Relaxed point defects in In3AsP2 (Cc)

Each is one defect in a periodic cell, named by the atoms that it adds and removes. Nearby atoms may have rearranged, and its site needn't be the most stable one. Unless it was free, the lattice is the bulk crystal's, which may come from another functional.

P in place of one In atom (As8In23P17, charge +2), relaxed in r2SCAN+rVV10:
48
Lattice="-6.0694 6.312 6.8676 -6.0694 -6.312 6.8676 8.5021 6.312 6.8702" pbc="T T T"
In -1.151 -0.966 3.425
In -1.085 3.021 3.43
P 1.275 3.179 4.334
P -2.372 1.049 4.356
In -2.392 -3.045 6.785
In -5.96 3.202 6.835
In -2.399 5.142 6.831
P -6.053 -5.263 6.854
In -5.964 -1.096 6.889
In -2.34 1.046 6.928
In 1.295 3.237 6.905
In 4.93 5.261 6.942
P 7.486 5.501 7.642
P -0.018 5.279 7.737
P -3.582 -1.035 7.758
As 0.142 1.062 7.843
P -3.59 3.114 7.758
P 3.71 3.153 7.807
In -3.641 -1.045 10.313
In -7.198 1.114 10.329
In -3.565 3.091 10.316
In -0.04 5.275 10.288
In -3.638 7.412 10.332
In 0.042 9.394 10.293
In 3.721 3.145 10.381
In 3.725 7.417 10.396
In 0.038 1.099 10.48
As -8.404 -1.095 11.081
P -8.417 3.215 11.098
P -1.224 7.359 11.144
As -1.172 -1.096 11.204
P -4.806 1.046 11.176
P -1.175 3.195 11.211
As -4.784 5.233 11.198
As 2.438 5.268 11.163
P 2.443 9.47 11.172
P 2.484 1.053 11.481
In -4.884 1.042 13.727
In -1.27 7.359 13.713
In -1.14 3.154 13.753
In -4.781 5.169 13.831
As -9.857 1.062 14.476
P 1.41 2.897 14.516
P -6.09 3.109 14.608
As 1.224 7.379 14.582
As -2.411 1.065 14.651
P -2.357 5.245 14.674
In -2.414 5.232 17.247

P in place of one In atom (As8In23P17, charge +4), relaxed in r2SCAN+rVV10:
48
Lattice="-6.0694 6.312 6.8676 -6.0694 -6.312 6.8676 8.5021 6.312 6.8702" pbc="T T T"
In -1.202 -1.045 3.418
P -1.376 3.109 3.558
P -2.325 1.246 4.263
In -5.972 -5.412 6.917
In -2.378 1.158 6.885
In -6.023 3.201 6.909
In 4.926 5.205 6.908
In -5.95 -0.974 6.989
In -2.292 5.085 6.962
In 1.343 3.211 7.395
P -3.509 -0.997 7.654
As 0.074 1.022 7.753
P -3.63 3.135 7.781
P 3.772 3.139 7.822
P 7.309 5.242 7.765
P 0.083 5.312 7.786
P -6.538 -3.206 8.399
P -5.246 -3.189 10.236
In -3.71 -0.93 10.185
In -3.63 7.24 10.203
In -3.566 3.089 10.318
In 0.019 9.408 10.299
In 0.024 1.015 10.408
In -7.208 1.138 10.354
In 3.69 3.1 10.395
In -0.026 5.358 10.368
In 3.654 7.479 10.425
P -1.128 3.177 11.139
As -8.428 -1.207 11.162
As -1.29 -1.129 11.176
P 2.448 1.039 11.24
P -4.831 1.066 11.211
P -8.48 3.196 11.198
As -4.835 5.199 11.208
As 2.461 5.256 11.244
P -1.29 7.417 11.184
P 2.386 9.488 11.242
In -1.531 3.201 13.596
In -8.347 3.24 13.73
In -1.234 7.361 13.718
In -4.816 1.07 13.752
In -4.75 5.187 13.818
As -9.538 1.026 14.474
P -5.985 3.136 14.634
As 1.215 7.399 14.635
As -2.342 1.027 14.682
P -2.347 5.292 14.678
In -2.497 5.209 17.223

P in place of one In atom (As8In23P17), loosely relaxed in r2SCAN+rVV10:
48
Lattice="-6.0694 6.312 6.8676 -6.0694 -6.312 6.8676 8.5021 6.312 6.8702" pbc="T T T"
In -1.241 -1.035 3.429
P -2.35 1.12 4.253
P 1.265 3.174 4.337
P -5.366 -2.177 6.496
In -2.521 1.088 6.812
In -6.089 3.135 6.945
In 1.263 3.183 6.901
In 4.874 5.212 6.915
In -2.316 5.22 6.977
P -3.733 -1.116 7.63
As -0.04 1.045 7.745
P 3.682 3.114 7.744
P 7.281 5.256 7.745
P -3.633 3.173 7.75
P 0.115 5.278 7.828
In -7.217 1.137 10.208
In -7.176 -3.089 10.303
In -3.722 -1.035 10.266
In -3.582 3.105 10.307
In 3.717 3.093 10.294
In 0.07 9.425 10.309
In 0.046 1.099 10.367
In -0.02 5.287 10.399
In -3.563 7.411 10.388
In 3.704 7.468 10.442
As -1.229 -1.06 11.138
As -8.435 -0.994 11.214
P -4.834 1.064 11.179
P 2.448 1.053 11.189
P -8.444 3.171 11.157
P -1.184 3.174 11.203
As -4.824 5.253 11.181
P -1.162 7.392 11.231
P 2.447 9.523 11.235
As 2.514 5.217 11.338
In -4.811 1.06 13.737
In -8.37 3.167 13.72
In 2.412 1.03 13.759
In -1.132 3.305 13.753
In -4.774 5.237 13.801
In -1.054 7.386 13.814
P 1.396 3.326 14.544
As 1.446 7.102 14.498
As -9.656 1.063 14.639
P -5.985 3.146 14.622
As -2.338 1.099 14.666
P -2.375 5.333 14.654
In -2.419 5.27 17.217

P in place of one In atom (As8In23P17, charge -2), loosely relaxed in r2SCAN+rVV10:
48
Lattice="-6.0694 6.312 6.8676 -6.0694 -6.312 6.8676 8.5021 6.312 6.8702" pbc="T T T"
In -1.236 -1.037 3.398
P -2.28 1.142 4.2
P 1.205 3.191 4.335
P -4.835 -0.132 6.223
In -2.335 1.118 6.77
In 1.239 3.273 6.893
In 4.928 5.209 6.929
In -6.102 2.992 6.952
In -2.428 5.212 6.998
P -3.517 -1.053 7.635
P 7.349 5.216 7.713
As 0.091 1.08 7.765
P -3.626 3.099 7.771
P 3.618 3.201 7.788
P 0.004 5.283 7.862
In -7.198 -3.124 10.098
In -3.729 -1.05 10.243
In -7.339 1.077 10.215
In -3.6 3.041 10.33
In 3.703 3.085 10.345
In 3.769 7.414 10.315
In 0.06 1.106 10.398
In -3.604 7.424 10.418
In 0.047 9.365 10.359
In -0.033 5.277 10.475
As -8.476 -1.089 11.232
As -1.212 -1.079 11.152
P -4.919 1.023 11.178
P 2.462 1.033 11.239
P -8.452 3.169 11.168
P -1.212 3.152 11.241
As -4.831 5.213 11.188
P 2.45 9.422 11.225
As 2.553 5.248 11.272
P -1.232 7.372 11.313
In -4.874 1.016 13.737
In -8.42 3.138 13.719
In 2.288 1.172 13.823
In -1.024 3.252 13.819
In -4.802 5.172 13.82
In -1.195 7.394 13.951
P 1.41 3.485 14.457
As 1.331 6.981 14.507
As -2.367 1.098 14.559
As -9.755 1.07 14.651
P -6.038 3.1 14.655
P -2.424 5.23 14.667
In -2.464 5.214 17.236

P in place of one In atom (As8In23P17, charge -4), loosely relaxed in r2SCAN+rVV10:
48
Lattice="-6.0694 6.312 6.8676 -6.0694 -6.312 6.8676 8.5021 6.312 6.8702" pbc="T T T"
In -1.403 -1.058 3.401
In -1.32 3.121 3.425
P 1.148 3.135 4.212
P -2.473 1.048 4.372
P -5.02 -5.204 6.165
In 4.73 5.25 6.664
In 1.342 3.032 6.8
In -2.175 5.08 6.785
In -2.369 1.041 6.947
P 3.77 3.118 7.619
P -3.628 -1.113 7.672
P -3.638 3.177 7.682
P 0.184 5.166 7.675
P 7.124 5.446 7.718
P -6.275 -5.263 7.875
As 0.076 1.066 8.008
In -3.672 7.408 10.169
In -3.67 -1.1 10.259
In -7.263 1.078 10.264
In 3.505 2.559 10.275
In -3.639 3.138 10.264
In -0.031 5.169 10.264
In 3.51 7.41 10.552
As -1.156 -0.855 10.924
P -1.22 3.035 11.009
As 2.495 4.998 11.007
P -1.186 7.358 10.993
As -8.608 -1.04 11.067
P -4.857 1.03 11.112
In 0.905 1.194 11.1
P -8.549 3.131 11.081
As -4.932 5.283 11.083
P 2.477 9.707 11.054
In -1.372 3.185 13.544
In -8.227 3.318 13.607
In 2.479 4.969 13.626
In -1.155 7.35 13.566
In 2.473 9.69 13.603
In -4.855 1.038 13.691
In -4.728 5.377 13.733
As -9.237 1.056 14.435
P -5.878 3.222 14.545
P -2.309 5.299 14.545
As 1.351 7.35 14.469
P 1.029 2.941 14.604
As -2.438 1.054 14.679
In -6.026 3.2 17.141
In -2.737 5.821 17.213

P in place of one In atom (As8In23P17, charge -3, atomic moments summing to 0.5 μB), loosely relaxed in r2SCAN+rVV10:
48
Lattice="-6.0694 6.312 6.8676 -6.0694 -6.312 6.8676 8.5021 6.312 6.8702" pbc="T T T"
In -1.367 -1.052 3.425
In -1.258 3.1 3.432
P 1.19 3.12 4.224
P -2.456 1.052 4.373
P -5.191 -5.287 6.025
In 1.318 3.048 6.814
In -2.182 5.098 6.776
In 4.712 5.21 6.751
In -2.397 1.038 6.949
P -3.629 -1.118 7.681
P 3.724 3.089 7.692
P -3.631 3.189 7.682
P 0.164 5.185 7.681
P 7.111 5.428 7.744
P -6.345 -5.256 7.867
As 0.051 1.072 7.987
In -3.662 7.397 10.123
In -3.66 -1.103 10.255
In -7.203 1.089 10.257
In -3.606 3.146 10.253
In 0.009 5.197 10.271
In 3.57 2.531 10.355
In 3.565 7.433 10.479
As -1.166 -0.924 11.02
In 0.776 1.158 10.983
P -1.197 3.08 11.045
As 2.533 5.027 11.026
P -1.186 7.361 10.992
As -8.515 -1.045 11.052
P -4.808 1.04 11.109
P -8.498 3.127 11.079
As -4.905 5.283 11.09
P 2.497 9.713 11.058
In -1.356 3.211 13.573
In -8.262 3.288 13.604
In 2.472 5.037 13.642
In -1.187 7.359 13.571
In 2.48 9.705 13.608
In -4.865 1.044 13.683
In -4.766 5.361 13.742
As -9.377 1.043 14.343
As 1.329 7.381 14.461
P 1.035 2.983 14.609
P -5.918 3.205 14.551
P -2.343 5.307 14.555
As -2.439 1.07 14.655
In -6.005 3.182 17.144
In -2.603 5.81 17.208

P in place of one In atom (As8In23P17, charge -1, atomic moments summing to 0.5 μB), loosely relaxed in r2SCAN+rVV10:
48
Lattice="-6.0694 6.312 6.8676 -6.0694 -6.312 6.8676 8.5021 6.312 6.8702" pbc="T T T"
In -1.244 -1.048 3.435
In -1.155 3.162 3.455
P -2.391 1.075 4.299
P 1.244 3.17 4.333
P -5.422 -2.004 6.591
In -6.093 -5.242 6.896
In -2.513 1.037 6.865
In 1.275 3.195 6.895
In -2.364 5.196 6.943
In 4.918 5.207 6.94
In -6.106 3.097 6.951
P -3.639 -1.143 7.731
As -0.009 1.051 7.743
P 3.684 3.127 7.742
P 0.064 5.281 7.742
P -3.646 3.141 7.751
P 7.328 5.252 7.752
In -7.241 1.14 10.198
In -3.684 -1.041 10.307
In -3.574 3.099 10.31
In 3.699 3.15 10.312
In 0.01 5.311 10.307
In 0.08 9.416 10.318
In 0.057 1.116 10.373
In -3.564 7.417 10.383
In 3.682 7.453 10.37
As -1.19 -1.059 11.168
As -8.452 -1.007 11.191
P -4.847 1.06 11.166
P 2.464 1.075 11.191
P -8.454 3.165 11.183
P -1.165 3.211 11.18
As -4.823 5.25 11.181
As 2.475 5.279 11.229
P -1.165 7.381 11.222
P 2.461 9.515 11.235
In -4.792 1.049 13.724
In -8.373 3.165 13.747
In -1.087 3.321 13.743
In -4.775 5.217 13.806
In -1.064 7.4 13.813
As 1.423 7.077 14.498
As -9.659 1.049 14.631
As -2.303 1.119 14.606
P -5.969 3.119 14.627
P 1.366 3.279 14.613
P -2.375 5.334 14.636
In -2.438 5.279 17.202

P in place of one In atom (As8In23P17, charge +1, atomic moments summing to 0.6 μB), loosely relaxed in r2SCAN+rVV10:
48
Lattice="-6.0694 6.312 6.8676 -6.0694 -6.312 6.8676 8.5021 6.312 6.8702" pbc="T T T"
In -1.212 -1.025 3.409
P -2.356 1.093 4.26
P 1.273 3.175 4.322
In -6.039 -5.227 6.848
In -2.478 1.061 6.819
P -5.968 -1.097 6.906
In -5.989 3.217 6.865
In 1.283 3.192 6.886
In 4.892 5.222 6.91
In -2.317 5.203 6.953
P -3.778 -1.068 7.663
As -0.005 1.056 7.734
P 7.317 5.292 7.723
P -3.596 3.144 7.753
P 3.705 3.127 7.762
P 0.101 5.275 7.779
In -7.175 -3.132 10.302
In -3.682 -1.041 10.279
In -3.566 3.118 10.311
In 3.727 3.086 10.32
In 0.006 5.275 10.339
In 0.054 9.432 10.297
In -7.188 1.082 10.373
In 0.047 1.109 10.352
In -3.565 7.418 10.368
In 3.716 7.445 10.395
As -1.202 -1.055 11.147
P -8.434 3.179 11.135
As -8.462 -1.047 11.199
P -4.791 1.064 11.188
P 2.459 1.056 11.172
P -1.163 3.185 11.189
As -4.812 5.256 11.169
P -1.156 7.375 11.191
P 2.451 9.499 11.185
As 2.503 5.24 11.298
In -4.832 1.08 13.749
In -8.454 3.191 13.692
In -1.105 3.281 13.735
In -1.205 7.335 13.738
In -4.808 5.213 13.787
As -9.65 1.059 14.615
As -2.337 1.111 14.636
P -6.059 3.153 14.608
P 1.391 3.362 14.551
P -2.4 5.275 14.636
As 1.337 7.237 14.581
In -2.435 5.27 17.189
